Relaxed structures: P-3m1 PtSe2(0001) on P4/nmm BiOF(001)

6 cells of PtSe2(0001) on 5 of BiOF(001), with [11-20] along [100]; the film is strained by +0.0% and −3.8% in the plane and +3.2% along its normal. The learned potential PET-MAD placed the film on the substrate, for up to three pairs of terminations. DFT then relaxed up to 6 Å on each side of the interface, with the rest of the substrate held and the rest of the film rigid, and the same atoms of each slab alone.

The interface (30 Bi, 30 F, 30 O, 18 Pt and 36 Se atoms), relaxed in r2SCAN+rVV10:
144
Lattice="3.7289 0 0 0 18.6445 0 0 0 46.08" pbc="T T F"
F 2.001 0.173 6.582
F 2.001 3.902 6.582
F 2.001 7.631 6.582
F 2.001 11.36 6.582
F 2.001 15.089 6.582
Bi 3.627 1.746 7.405
Bi 3.627 5.475 7.405
Bi 3.627 9.204 7.405
Bi 3.627 12.933 7.405
Bi 3.627 16.662 7.405
O 1.844 1.847 8.714
O 3.713 3.707 8.713
O 1.844 5.576 8.714
O 3.713 7.436 8.713
O 1.844 9.305 8.714
O 3.713 11.164 8.713
O 1.844 13.034 8.714
O 3.713 14.893 8.713
O 1.844 16.763 8.714
O 3.713 18.622 8.713
Bi 1.819 3.669 10.002
Bi 1.819 7.398 10.002
Bi 1.819 11.127 10.002
Bi 1.819 14.856 10.002
Bi 1.819 18.584 10.002
F 0.049 1.938 10.875
F 0.049 5.666 10.875
F 0.049 9.395 10.875
F 0.049 13.124 10.875
F 0.049 16.853 10.875
F 1.864 0 12.755
F 1.864 3.729 12.755
F 1.864 7.458 12.755
F 1.864 11.187 12.755
F 1.864 14.916 12.755
Bi 0 1.864 13.605
Bi 0 5.593 13.605
Bi 0 9.322 13.605
Bi 0 13.051 13.605
Bi 0 16.78 13.605
O 0 0 14.902
O 1.864 1.864 14.902
O 0 3.729 14.902
O 1.864 5.593 14.902
O 0 7.458 14.902
O 1.864 9.322 14.902
O 0 11.187 14.902
O 1.864 13.051 14.902
O 0 14.916 14.902
O 1.864 16.78 14.902
Bi 1.864 0 16.2
Bi 1.864 3.729 16.2
Bi 1.864 7.458 16.2
Bi 1.864 11.187 16.2
Bi 1.864 14.916 16.2
F 0 1.864 17.049
F 0 5.593 17.049
F 0 9.322 17.049
F 0 13.051 17.049
F 0 16.78 17.049
F 1.909 7.522 18.915
F 1.898 11.182 18.93
F 1.918 14.98 18.912
F 1.907 0.134 18.961
F 1.908 3.585 18.96
Bi 3.673 1.848 19.787
Bi 3.684 5.574 19.821
Bi 3.682 9.294 19.766
Bi 3.684 13.015 19.79
Bi 3.684 16.736 19.791
O 3.711 7.453 21.028
O 3.717 14.896 21.014
O 1.85 1.843 21.144
O 3.706 3.72 21.115
O 1.841 5.566 21.068
O 1.85 9.329 21.069
O 3.705 11.173 21.112
O 1.846 13.01 21.069
O 1.848 16.794 21.064
O 3.707 18.632 21.135
Bi 1.785 3.658 22.4
Bi 1.757 7.427 22.379
Bi 1.792 11.13 22.356
Bi 1.738 14.87 22.387
Bi 1.804 18.599 22.364
F 0.081 5.812 23.124
F 0.121 16.605 23.13
F 0.103 2.002 23.227
F 0.14 9.278 23.174
F 0.13 13.224 23.168
Se 0.116 11.297 25.802
Se 1.984 8.122 25.867
Se 1.981 14.434 25.861
Se 1.982 1.954 26.04
Se 0.12 5 26
Se 0.117 17.572 25.968
Pt 1.981 10.272 27.144
Pt 0.12 7.156 27.245
Pt 0.118 13.388 27.169
Pt 1.982 16.504 27.265
Pt 0.118 0.958 27.386
Pt 1.984 4.05 27.381
Se 0.117 9.296 28.502
Se 1.981 12.361 28.483
Se 1.984 6.201 28.623
Se 0.117 15.452 28.562
Se 0.12 3.06 28.731
Se 1.982 18.553 28.682
Se 1.983 2.073 31.521
Se 0.118 5.181 31.521
Se 1.983 8.288 31.521
Se 0.118 11.396 31.521
Se 1.983 14.503 31.521
Se 0.118 17.61 31.521
Pt 0.118 1.063 32.869
Pt 1.982 4.17 32.869
Pt 0.118 7.277 32.869
Pt 1.982 10.385 32.869
Pt 0.118 13.492 32.869
Pt 1.982 16.6 32.869
Se 1.983 0.051 34.217
Se 0.119 3.158 34.217
Se 1.983 6.266 34.217
Se 0.119 9.373 34.217
Se 1.983 12.481 34.217
Se 0.119 15.588 34.217
Se 1.985 2.206 36.983
Se 0.121 5.313 36.983
Se 1.985 8.421 36.983
Se 0.121 11.528 36.983
Se 1.985 14.636 36.983
Se 0.121 17.743 36.983
Pt 0.12 1.199 38.316
Pt 1.985 4.307 38.316
Pt 0.12 7.414 38.316
Pt 1.985 10.522 38.316
Pt 0.12 13.629 38.316
Pt 1.985 16.736 38.316
Se 1.985 0.19 39.671
Se 0.12 3.297 39.671
Se 1.985 6.405 39.671
Se 0.12 9.512 39.671
Se 1.985 12.62 39.671
Se 0.12 15.727 39.671

The strained slab of P-3m1 PtSe2(0001) alone (18 Pt and 36 Se atoms), relaxed in r2SCAN+rVV10:
54
Lattice="3.7289 0 0 0 18.6445 0 0 0 26.88" pbc="T T F"
Se 1.983 1.955 6.603
Se 0.119 5.063 6.603
Se 1.983 8.17 6.604
Se 0.119 11.278 6.604
Se 1.983 14.385 6.604
Se 0.119 17.492 6.604
Pt 0.119 0.947 7.951
Pt 1.983 4.054 7.95
Pt 0.119 7.162 7.95
Pt 1.983 10.27 7.951
Pt 0.119 13.377 7.951
Pt 1.983 16.484 7.951
Se 0.119 3.047 9.279
Se 1.983 6.154 9.279
Se 0.119 9.261 9.279
Se 1.983 12.369 9.28
Se 0.119 15.476 9.28
Se 1.983 18.584 9.279
Se 1.981 2.101 12.086
Se 0.117 5.208 12.086
Se 1.981 8.316 12.086
Se 0.117 11.423 12.086
Se 1.981 14.53 12.086
Se 0.117 17.638 12.086
Pt 0.116 1.09 13.435
Pt 1.98 4.197 13.435
Pt 0.116 7.305 13.435
Pt 1.98 10.412 13.435
Pt 0.116 13.52 13.435
Pt 1.98 16.627 13.435
Se 1.982 0.079 14.783
Se 0.117 3.186 14.783
Se 1.982 6.293 14.783
Se 0.117 9.401 14.783
Se 1.982 12.508 14.783
Se 0.117 15.616 14.783
Se 1.983 2.233 17.548
Se 0.119 5.341 17.548
Se 1.983 8.448 17.548
Se 0.119 11.556 17.548
Se 1.983 14.663 17.548
Se 0.119 17.771 17.548
Pt 0.119 1.227 18.881
Pt 1.983 4.334 18.881
Pt 0.119 7.442 18.881
Pt 1.983 10.549 18.881
Pt 0.119 13.656 18.881
Pt 1.983 16.764 18.881
Se 1.983 0.217 20.237
Se 0.119 3.325 20.237
Se 1.983 6.432 20.237
Se 0.119 9.54 20.237
Se 1.983 12.647 20.237
Se 0.119 15.755 20.237
